Relaxed surfaces of LiNa6As7Sc14S14 (R-3)

Miller indices refer to the conventional cell with roughly a = 10.0 Å, c = 29.6 Å. A slab's termination, or an adsorbate's site, needn't be the most stable one. Unless it was free, the lattice is the bulk crystal's, which may come from another functional.

A (12-35) slab (28 As, 4 Li, 24 Na, 56 S and 56 Sc atoms), relaxed in r2SCAN+rVV10 with the first 77 atoms held:
168
Lattice="11.417 0 0 4.3421 25.9841 0 0 0 26.323" pbc="T T F"
S 8.879 0.423 11.295
S 9.495 4.134 11.301
S 10.156 7.843 11.293
S 10.738 11.565 11.299
S 11.382 15.289 11.324
S 11.996 18.96 11.323
S 12.6 22.696 11.299
Sc 7.447 2.568 11.572
Sc 8.074 6.284 11.566
Sc 8.692 9.993 11.564
Sc 9.311 13.712 11.57
Sc 9.949 17.416 11.579
Sc 10.552 21.126 11.57
Sc 11.171 24.845 11.573
As 5.211 1.036 11.735
As 5.835 4.75 11.737
As 6.456 8.458 11.735
As 7.075 12.173 11.734
As 7.694 15.888 11.733
As 8.315 19.595 11.731
As 8.939 23.309 11.733
Sc 3.598 3.219 11.898
Sc 4.201 6.929 11.889
Sc 4.839 10.633 11.898
Sc 5.457 14.352 11.904
Sc 6.076 18.061 11.902
Sc 6.703 21.778 11.896
Sc 7.32 25.484 11.895
S 2.153 5.385 12.145
S 2.768 9.057 12.144
S 1.55 1.649 12.169
S 3.412 12.781 12.169
S 3.994 16.502 12.175
S 4.655 20.211 12.167
S 5.271 23.922 12.173
Na 10.298 2.088 13.168
Na 10.927 5.812 13.155
Na 11.546 9.514 13.154
Na 12.164 13.24 13.163
Li 12.783 16.942 13.162
Na 13.403 20.645 13.16
Na 14.02 24.37 13.17
S 10.156 17.382 14.148
S 7.654 2.515 14.178
S 8.258 6.251 14.154
S 8.879 9.962 14.15
S 9.495 13.673 14.156
S 10.738 21.104 14.154
S 11.382 24.828 14.179
Sc 5.607 0.971 14.434
Sc 6.21 4.681 14.425
Sc 6.829 8.4 14.428
Sc 7.447 12.107 14.427
Sc 8.074 15.824 14.421
Sc 8.692 19.532 14.419
Sc 9.311 23.251 14.425
As 3.973 3.15 14.586
As 4.597 6.864 14.588
As 5.211 10.575 14.59
As 5.835 14.289 14.592
As 6.456 17.997 14.59
As 7.075 21.712 14.589
As 7.694 25.427 14.588
Sc 4.201 16.468 14.744
Sc 1.734 1.616 14.757
Sc 2.361 5.333 14.751
Sc 2.978 9.039 14.75
Sc 3.598 12.758 14.753
Sc 4.839 20.172 14.753
Sc 5.457 23.892 14.759
S 11.069 0.057 15.03
S 11.73 3.766 15.022
S 12.346 7.477 15.028
S 12.967 11.188 15.024
S 13.57 14.924 15
S 14.185 18.596 14.999
S 14.829 22.32 15.024
Na 3.012 9.295 7.732
Na 1.702 1.553 7.754
Na 2.323 5.448 7.947
S 11.196 5.725 8.343
S 13.029 16.89 8.343
S 10.63 2.041 8.423
S 12.446 13.169 8.355
S 13.669 20.597 8.367
Li 5.419 23.797 8.416
S 14.47 24.303 8.478
S 11.945 9.403 8.554
As 7.072 2.614 8.745
As 8.343 10.046 8.709
As 9.516 17.491 8.75
As 10.817 24.908 8.732
Sc 8.734 0.398 8.797
Sc 9.301 4.162 8.797
As 7.702 6.336 8.757
Sc 9.966 7.895 8.805
Sc 10.579 11.657 8.807
As 8.916 13.769 8.752
Sc 11.184 15.313 8.807
Sc 11.797 18.97 8.805
As 10.156 21.202 8.754
Sc 12.449 22.651 8.792
Sc 4.984 1.044 9.163
S 3.472 3.228 9.175
Sc 5.611 4.803 9.165
S 4.13 6.974 9.177
Sc 6.242 8.549 9.175
Sc 6.782 12.27 9.162
Sc 7.362 15.948 9.169
Sc 7.992 19.609 9.157
Sc 8.688 23.301 9.158
S 7.161 25.495 9.184
S 4.755 10.626 9.273
S 5.38 14.346 9.32
S 5.992 18.093 9.326
S 6.57 21.864 9.265
Na 2.74 14.87 9.922
Na 3.331 18.425 9.925
Na 2.049 11.352 10.189
Na 3.81 21.971 10.193
Na 0.691 3.744 10.302
Na 0.069 0.001 10.36
Li 12.638 7.926 10.441
Li 8.574 0.052 15.946
Na 9.117 4.237 16.047
Na 12.106 22.529 16.144
Na 9.709 8.136 16.151
Na 10.195 11.751 16.445
Na 10.824 15.373 16.408
Na 11.405 18.98 16.426
S 6.947 8.342 17.033
S 7.538 12.075 16.986
S 8.169 15.81 16.984
S 8.774 19.548 16.989
S 9.403 23.258 17.033
S 5.706 0.915 17.128
S 6.361 4.66 17.133
Sc 4.218 3.109 17.16
Sc 4.855 6.857 17.152
Sc 5.538 10.572 17.17
Sc 6.172 14.249 17.16
Sc 6.788 17.925 17.157
Sc 7.369 21.612 17.166
Sc 7.916 25.342 17.152
Sc 11.269 0.007 17.519
Sc 11.925 3.752 17.527
Sc 12.539 7.513 17.54
Sc 13.157 11.202 17.538
Sc 13.784 14.887 17.521
Sc 14.382 18.551 17.519
Sc 14.988 22.222 17.521
As 2.118 1.558 17.551
As 2.755 5.257 17.567
As 3.393 8.967 17.56
As 4.02 12.679 17.556
As 4.642 16.404 17.561
As 5.238 20.121 17.556
As 5.818 23.835 17.596
S 13.634 24.475 17.771
S 10.024 2.155 17.94
S 10.615 5.851 17.912
S 11.282 9.555 17.967
S 11.934 13.279 17.967
S 12.544 16.982 17.974
S 13.125 20.713 17.967
Na 7.494 2.486 18.395
Na 8.171 6.532 18.621
Na 11.15 24.575 18.599

A (11-26) slab (21 As, 3 Li, 18 Na, 42 S and 42 Sc atoms), relaxed in r2SCAN+rVV10:
126
Lattice="15.1491 0 0 -6.5447 15.9564 0 0 0 25.2837" pbc="T T F"
Na 0.134 3.52 7.546
As 7.78 3.763 7.473
S 2.788 5.06 7.457
S 12.692 2.622 7.605
Sc 5.288 4.592 7.679
Sc 10.423 3.336 7.924
S 0.774 8.276 7.999
Na -1.758 6.742 8.136
As 5.863 7.008 8.112
Sc 3.198 7.518 8.184
S 10.884 5.675 8.368
Sc 8.432 6.227 8.505
As 3.965 10.085 8.543
S -1.116 11.489 8.486
Na -3.749 10.053 8.626
Sc 1.318 10.698 8.65
S 8.981 8.692 8.803
Sc 6.581 9.439 8.98
As 2.068 13.257 9.015
S -2.98 14.715 8.977
Sc -0.561 13.906 9.136
Na 13.857 0.735 9.253
S 1.691 1.994 9.412
S 7.158 11.88 9.355
Sc 4.676 12.548 9.422
As 6.743 0.509 9.487
Sc 4.125 1.106 9.615
S 5.183 14.99 9.746
Li 9.275 13.016 9.802
Sc 2.308 4.434 9.939
Sc 2.782 15.681 9.851
S -0.184 5.23 9.966
Sc 7.537 3.023 10.131
As 4.908 3.732 10.111
Na 12.463 3.893 10.133
S 9.986 2.294 10.201
Sc 0.387 7.687 10.458
S -2.099 8.446 10.492
As 3.013 6.979 10.727
Na 10.552 7.061 10.717
Sc 5.651 6.289 10.842
S 8.119 5.52 10.918
Sc -1.506 10.911 10.939
S -4.025 11.685 10.95
As 1.119 10.205 11.202
Na 8.696 10.176 11.184
Sc 3.741 9.519 11.313
S 6.218 8.758 11.373
Sc -3.386 14.149 11.41
S -5.874 14.894 11.423
Na 6.753 13.516 11.63
As -0.759 13.432 11.69
S 4.328 11.973 11.844
Sc 1.857 12.735 11.773
Sc 1.26 1.442 11.88
S 13.964 2.21 11.948
Na 11.508 0.734 12.041
Sc 6.544 0.054 12.241
As 3.904 0.717 12.161
S 2.462 15.203 12.276
Sc -0.572 4.661 12.482
As 2.06 3.952 12.642
Li 9.634 3.952 12.642
S 12.077 5.408 12.555
S 7.191 2.496 12.729
Sc 4.691 3.242 12.801
Sc -2.425 7.849 13.042
S 10.261 8.657 13.008
As 0.215 7.186 13.122
Na 7.76 7.169 13.242
S 5.305 5.693 13.336
Sc 2.859 6.461 13.404
S 8.395 11.887 13.44
Sc -4.282 11.125 13.51
As -1.667 10.427 13.593
Na 5.971 10.344 13.653
S 3.448 8.965 13.861
Sc 0.96 9.71 13.874
S 6.506 15.102 13.911
Sc 8.983 14.341 13.97
As -3.544 13.655 14.081
Na 4.027 13.684 14.1
S 1.599 12.175 14.334
Sc -0.919 12.948 14.345
Sc 13.617 1.614 14.441
S 11.15 2.383 14.366
Na 8.716 0.843 14.567
As 1.106 0.924 14.557
Sc 3.733 0.216 14.825
S -0.327 15.414 14.792
S 9.282 5.61 15.082
Na 6.806 4.01 15.15
As -0.788 4.171 15.173
Sc 11.732 4.88 15.153
S 4.303 2.674 15.317
Sc 1.811 3.469 15.345
Sc 9.941 8.179 15.433
S 7.541 8.87 15.538
Li 3.449 10.844 15.482
Sc -0.005 6.797 15.669
As -2.624 7.394 15.797
S 2.429 5.909 15.872
Sc 8.048 11.312 15.862
S 5.565 11.979 15.929
Na 5.411 7.169 16.03
Sc -1.864 9.954 16.148
S 0.555 9.145 16.307
As 10.656 10.602 16.269
Sc 6.142 14.42 16.304
S 3.743 15.167 16.48
Sc -3.743 13.162 16.634
Na 1.323 13.806 16.658
As 8.758 13.775 16.741
Sc 10.836 1.676 16.778
S -1.309 12.371 16.798
S 8.384 2.228 16.915
Sc 0.921 0.385 17.1
Na 5.878 1.161 17.148
As 13.405 0.895 17.172
S -3.2 15.584 17.284
Sc 8.845 4.567 17.36
Sc -1.169 3.311 17.605
Na 3.986 4.384 17.738
S 6.576 5.281 17.679
S 1.331 2.843 17.827
As 11.489 4.141 17.811

A (12-35) slab (28 As, 4 Li, 24 Na, 56 S and 56 Sc atoms), relaxed in r2SCAN+rVV10 with the first 70 atoms held:
168
Lattice="11.417 0 0 4.3421 25.9841 0 0 0 25.3415" pbc="T T F"
Sc 7.447 2.568 10.584
Sc 8.074 6.284 10.578
Sc 8.692 9.993 10.576
Sc 9.311 13.712 10.582
Sc 9.949 17.416 10.591
Sc 10.552 21.126 10.582
Sc 11.171 24.845 10.585
As 5.211 1.036 10.747
As 5.835 4.75 10.749
As 6.456 8.458 10.747
As 7.075 12.173 10.746
As 7.694 15.888 10.745
As 8.315 19.595 10.743
As 8.939 23.309 10.745
Sc 3.598 3.219 10.91
Sc 4.201 6.929 10.901
Sc 4.839 10.633 10.91
Sc 5.457 14.352 10.916
Sc 6.076 18.061 10.914
Sc 6.703 21.778 10.908
Sc 7.32 25.484 10.907
S 1.55 1.649 11.181
S 2.153 5.385 11.157
S 2.768 9.057 11.156
S 3.412 12.781 11.181
S 3.994 16.502 11.187
S 4.655 20.211 11.179
S 5.271 23.922 11.185
Na 10.298 2.088 12.18
Na 10.927 5.812 12.167
Na 11.546 9.514 12.166
Na 12.164 13.24 12.175
Li 12.783 16.942 12.174
Na 13.403 20.645 12.172
Na 14.02 24.37 12.182
S 7.654 2.515 13.19
S 8.258 6.251 13.166
S 8.879 9.962 13.162
S 9.495 13.673 13.168
S 10.156 17.382 13.16
S 10.738 21.104 13.166
S 11.382 24.828 13.192
Sc 5.607 0.971 13.446
Sc 6.21 4.681 13.437
Sc 6.829 8.4 13.44
Sc 7.447 12.107 13.439
Sc 8.074 15.824 13.433
Sc 8.692 19.532 13.431
Sc 9.311 23.251 13.437
As 3.973 3.15 13.598
As 4.597 6.864 13.6
As 5.211 10.575 13.602
As 5.835 14.289 13.604
As 6.456 17.997 13.602
As 7.075 21.712 13.601
As 7.694 25.427 13.6
Sc 1.734 1.616 13.769
Sc 2.361 5.333 13.763
Sc 2.978 9.039 13.762
Sc 3.598 12.758 13.765
Sc 4.201 16.468 13.756
Sc 4.839 20.172 13.765
Sc 5.457 23.892 13.771
S 11.069 0.057 14.042
S 11.73 3.766 14.034
S 12.346 7.477 14.04
S 12.967 11.188 14.036
S 13.57 14.924 14.012
S 14.185 18.596 14.011
S 14.829 22.32 14.036
S 11.225 5.787 7.449
S 10.553 2.073 7.48
S 11.842 9.436 7.457
S 12.42 13.171 7.499
S 13.03 16.894 7.471
S 13.642 20.611 7.483
S 14.26 24.335 7.467
Li 1.689 7.347 7.709
As 7.042 2.657 7.827
As 7.67 6.358 7.833
As 8.296 10.05 7.822
As 8.913 13.766 7.833
As 9.524 17.48 7.836
As 10.14 21.193 7.836
As 10.758 24.918 7.83
Sc 8.703 0.465 7.866
Sc 9.338 4.176 7.866
Sc 9.99 7.871 7.934
Sc 10.583 11.576 7.868
Sc 11.199 15.294 7.893
Sc 11.811 19.003 7.891
Sc 12.421 22.727 7.872
Sc 4.89 1.098 8.165
Sc 5.503 4.81 8.163
Sc 6.126 8.518 8.165
Sc 6.757 12.221 8.165
Sc 7.375 15.933 8.165
Sc 7.989 19.644 8.164
Sc 8.613 23.363 8.161
S 4.088 6.952 8.329
S 3.515 3.232 8.376
S 4.763 10.654 8.373
S 5.386 14.359 8.384
S 5.998 18.068 8.384
S 6.621 21.787 8.379
S 7.242 25.501 8.378
Na 2.751 14.8 8.911
Na 3.362 18.509 8.909
Na 3.988 22.235 8.882
Na 4.61 25.952 8.882
Na 0.887 3.734 8.956
Na 2.114 11.029 8.957
S 8.853 0.431 10.412
S 9.477 4.139 10.409
S 10.717 11.564 10.41
S 11.981 18.957 10.45
S 12.573 22.702 10.418
S 10.071 7.857 10.452
S 11.367 15.295 10.451
Li 8.655 0.571 14.726
Na 9.74 7.844 14.903
Na 10.382 11.684 14.902
Na 9.099 4.221 14.968
Na 10.962 15.344 14.968
Na 11.589 19.043 14.956
Na 12.218 22.767 14.956
S 5.63 0.984 16.189
Sc 4.156 3.136 16.158
S 6.284 4.703 16.212
Sc 4.783 6.84 16.159
S 6.929 8.411 16.187
Sc 5.403 10.54 16.17
S 7.544 12.056 16.186
Sc 6.033 14.242 16.158
S 8.156 15.778 16.214
Sc 6.663 17.952 16.158
S 8.776 19.514 16.203
Sc 7.276 21.676 16.157
S 9.386 23.237 16.195
Sc 7.882 25.397 16.159
Sc 11.234 0.021 16.517
Sc 11.872 3.733 16.511
Sc 12.459 7.47 16.522
Sc 13.079 11.157 16.518
Sc 13.744 14.878 16.504
Sc 14.365 18.578 16.505
Sc 14.988 22.29 16.519
As 2.056 1.565 16.644
As 2.676 5.294 16.633
As 3.921 12.692 16.63
As 4.56 16.4 16.631
As 5.181 20.109 16.63
As 5.793 23.831 16.636
As 3.283 8.991 16.658
S 9.899 2.135 16.818
Li 8.665 9.995 16.767
S 10.547 5.854 16.932
S 11.04 9.604 16.852
S 11.799 13.304 16.916
S 12.429 17.003 16.934
S 13.048 20.705 16.923
S 13.665 24.417 16.897
Na 7.417 2.566 17.428
Na 11.171 24.899 17.381
Na 9.911 17.404 17.499
Na 10.536 21.146 17.49
Na 8.058 6.369 17.561
Na 9.281 13.614 17.554

A (12-32) slab (28 As, 4 Li, 24 Na, 56 S and 56 Sc atoms), relaxed in r2SCAN+rVV10:
168
Lattice="15.1491 0 0 4.4851 17.5649 0 0 0 27.4162" pbc="T T F"
S 11.949 0.764 7.618
S 14.752 3.271 7.603
S 2.401 5.793 7.625
S 10.811 13.294 7.598
S 13.629 15.808 7.597
S 5.186 8.382 7.719
S 7.927 10.827 7.715
Sc 13.178 13.486 8.348
Sc 14.301 0.959 8.374
Sc 1.945 3.467 8.377
Sc 4.753 6.002 8.376
Sc 7.566 8.474 8.376
Sc 10.343 10.988 8.369
Sc 15.987 16 8.352
Na 9.425 0.752 8.836
As 7.451 5.777 8.842
As 10.261 8.287 8.842
Na 11.106 15.806 8.832
As 1.846 0.76 8.861
As 4.641 3.284 8.865
Na 12.243 3.267 8.88
Na 15.025 5.763 8.881
Na 2.666 8.307 8.852
As 13.06 10.794 8.86
Na 8.288 13.32 8.85
As 15.879 13.298 8.851
As 18.681 15.813 8.859
Li 5.661 10.612 8.966
Sc 18.371 13.331 9.745
Sc 4.321 0.821 9.764
Sc 7.123 3.324 9.766
Sc 9.933 5.829 9.759
Sc 12.738 8.34 9.763
Sc 15.546 10.852 9.772
Sc 6.003 15.86 9.765
S 6.899 0.755 10.258
S 9.699 3.264 10.262
S 12.512 5.767 10.256
S 15.313 8.284 10.264
S 2.994 10.783 10.266
S 5.781 13.273 10.259
S 8.584 15.813 10.261
S 13.767 1.593 10.794
S 1.374 4.06 10.798
S 4.225 6.561 10.785
S 7.028 9.077 10.782
S 9.842 11.582 10.778
S 12.643 14.091 10.755
S 15.45 16.599 10.761
Sc 1.094 1.598 11.423
Sc 3.893 4.101 11.425
Sc 6.713 6.607 11.425
Sc 9.52 9.118 11.423
Sc 12.324 11.633 11.423
Sc 15.123 14.136 11.417
Sc 17.932 16.655 11.414
Na 11.292 1.492 12.083
Na 1.746 6.506 12.09
Na 4.551 9.02 12.084
Na 7.362 11.53 12.082
Na 10.171 14.039 12.083
Na 12.975 16.546 12.08
As 3.715 1.491 12.188
Li 14.173 3.91 12.187
As 6.519 4 12.189
As 9.332 6.508 12.182
As 12.131 9.016 12.187
As 14.931 11.531 12.196
As 17.737 14.041 12.172
As 5.395 16.549 12.183
Sc 12.007 6.333 12.749
Sc 6.374 1.346 12.77
Sc 9.182 3.859 12.773
Sc 14.781 8.866 12.768
Sc 17.587 11.388 12.762
Sc 5.242 13.89 12.758
Sc 8.053 16.4 12.767
S 8.835 1.418 13.528
S 11.679 3.91 13.51
S 14.451 6.389 13.506
S 17.242 8.945 13.528
S 4.9 11.455 13.528
S 7.707 13.964 13.52
S 10.532 16.454 13.534
S 15.647 2.262 13.883
S 3.323 4.752 13.896
S 6.13 7.261 13.888
S 8.937 9.771 13.888
S 11.728 12.327 13.91
S 14.5 14.806 13.906
S 17.344 17.298 13.888
Sc 2.977 2.316 14.649
Sc 11.398 9.85 14.648
Sc 16.996 14.857 14.643
Sc 4.656 17.37 14.646
Sc 5.788 4.826 14.658
Sc 8.592 7.328 14.654
Sc 14.172 12.383 14.667
As 5.634 2.167 15.233
As 8.442 4.675 15.245
As 11.248 7.185 15.221
As 14.048 9.7 15.229
As 16.847 12.208 15.234
As 4.511 14.716 15.228
Li 12.006 14.806 15.229
As 7.315 17.225 15.228
Na 13.204 2.17 15.336
Na 16.008 4.677 15.333
Na 3.668 7.186 15.334
Na 6.478 9.696 15.332
Na 9.284 12.21 15.326
Na 14.887 17.224 15.333
Sc 8.247 2.061 16.003
Sc 11.056 4.58 15.999
Sc 13.855 7.083 15.993
Sc 16.659 9.598 15.993
Sc 4.317 12.109 15.991
Sc 7.137 14.615 15.991
Sc 9.936 17.118 15.993
S 16.337 7.134 16.639
S 4.002 9.639 16.635
S 6.805 12.155 16.631
S 9.656 14.656 16.618
S 12.412 17.123 16.622
S 10.729 2.117 16.655
S 13.536 4.625 16.662
S 14.795 0.396 17.158
S 2.446 2.903 17.155
S 5.248 5.443 17.157
S 8.036 7.933 17.15
S 10.866 10.432 17.152
S 13.666 12.949 17.16
S 16.48 15.452 17.154
Sc 10.633 7.864 17.644
Sc 19.056 15.392 17.65
Sc 2.224 0.331 17.652
Sc 5.027 2.856 17.651
Sc 7.808 5.385 17.671
Sc 13.441 10.376 17.653
Sc 16.246 12.887 17.657
Li 5.369 8.104 18.45
Na 11.153 12.953 18.535
Na 13.936 15.449 18.536
As 4.699 0.391 18.555
Na 12.269 0.399 18.58
As 7.498 2.903 18.558
Na 15.072 2.91 18.584
Na 2.741 5.396 18.566
As 10.3 5.418 18.565
As 13.119 7.922 18.556
Na 8.364 10.409 18.564
As 15.918 10.429 18.574
As 3.579 12.939 18.574
As 6.389 15.432 18.551
Sc 7.393 0.192 19.042
Sc 15.835 7.728 19.047
Sc 3.463 10.242 19.041
Sc 6.276 12.714 19.04
Sc 9.085 15.249 19.039
Sc 10.192 2.716 19.064
Sc 13.001 5.23 19.068
S 3.103 7.889 19.701
S 5.844 10.334 19.697
S 9.745 0.387 19.798
S 12.55 2.908 19.82
S 15.367 5.422 19.818
S 8.629 12.923 19.791
S 11.427 15.445 19.813
